Relaxed structures: Fm-3m Au(111) on P-3c1 Mg4Nb2O9(0001)

3 cells of Au(111) on 1 of Mg4Nb2O9(0001), with [11-2] along [11-20]; the film is strained by +2.0% and +2.0% in the plane and −2.7% along its normal. The learned potential PET-MAD placed the film on the substrate, for up to three pairs of terminations. DFT then relaxed up to 6 Å on each side of the interface, with the rest of the substrate held and the rest of the film rigid, and the same atoms of each slab alone.

The interface (Au15Mg12Nb6O27), relaxed in r2SCAN+rVV10:
60
Lattice="5.1378 0 0 -2.5689 4.4495 0 0 0 44.8" pbc="T T F"
Mg -0.002 2.964 6.817
O 1.679 0.129 7.165
O 4.184 1.386 7.162
O 1.841 2.925 7.166
Nb 2.567 4.447 7.98
Mg 2.568 1.481 8.551
O 0.744 1.305 9.478
O -1.814 3.15 9.481
O 1.064 4.442 9.479
Mg -0.001 2.966 10.345
Nb 0 0 10.988
O -0.747 1.55 11.8
O 1.6 3.028 11.8
O -0.853 4.321 11.8
Mg 2.569 1.483 12.748
Mg 0 2.966 13.204
O 3.422 0.128 14.153
O 0.969 1.422 14.153
O 3.316 2.9 14.153
Nb 0 0 14.953
Mg 2.569 1.483 15.644
O 1.491 0 16.461
O -0.746 1.291 16.461
O 1.823 3.158 16.461
Mg 0 2.966 17.278
Nb 0 0 17.97
O 0.747 1.55 18.769
O -1.6 3.028 18.769
O 0.853 4.321 18.769
Mg 2.569 1.483 19.718
Mg 0 2.966 20.174
O 1.716 0.128 21.123
O 4.169 1.422 21.123
O 1.822 2.9 21.123
Nb 0 0 21.927
Mg 2.57 1.483 22.593
O 0.75 1.306 23.439
O -1.813 3.148 23.439
O 1.065 4.447 23.439
Mg 0.002 2.966 24.388
Nb 0.002 0 24.92
O 1.624 3.056 25.75
O -0.887 4.327 25.75
O -0.732 1.516 25.751
Mg 2.571 1.484 26.248
Au -0.842 1.474 28.574
Au 1.707 2.959 28.577
Au -0.854 4.424 28.572
Au 3.438 0.004 30.876
Au 0.871 1.482 30.876
Au -1.7 2.968 30.878
Au 2.575 1.471 33.164
Au 0.007 2.954 33.164
Au -2.562 4.438 33.164
Au 4.289 1.467 35.464
Au 1.72 2.95 35.464
Au -0.848 4.434 35.464
Au 0.866 1.468 37.815
Au -1.703 2.951 37.815
Au 0.866 4.434 37.815

The strained slab of Fm-3m Au(111) alone (Au15), relaxed in r2SCAN+rVV10:
15
Lattice="5.1378 0 0 -2.5689 4.4495 0 0 0 22.4" pbc="T T F"
Au -0.842 1.462 6.579
Au 1.727 2.945 6.579
Au -0.842 4.428 6.579
Au 0.877 1.473 8.907
Au -1.692 2.956 8.907
Au 0.877 4.439 8.907
Au 2.593 1.477 11.201
Au 0.024 2.96 11.201
Au -2.545 4.443 11.201
Au -0.831 1.473 13.5
Au 1.738 2.956 13.5
Au -0.831 4.439 13.5
Au 0.883 1.474 15.851
Au -1.686 2.957 15.851
Au 0.883 4.44 15.851
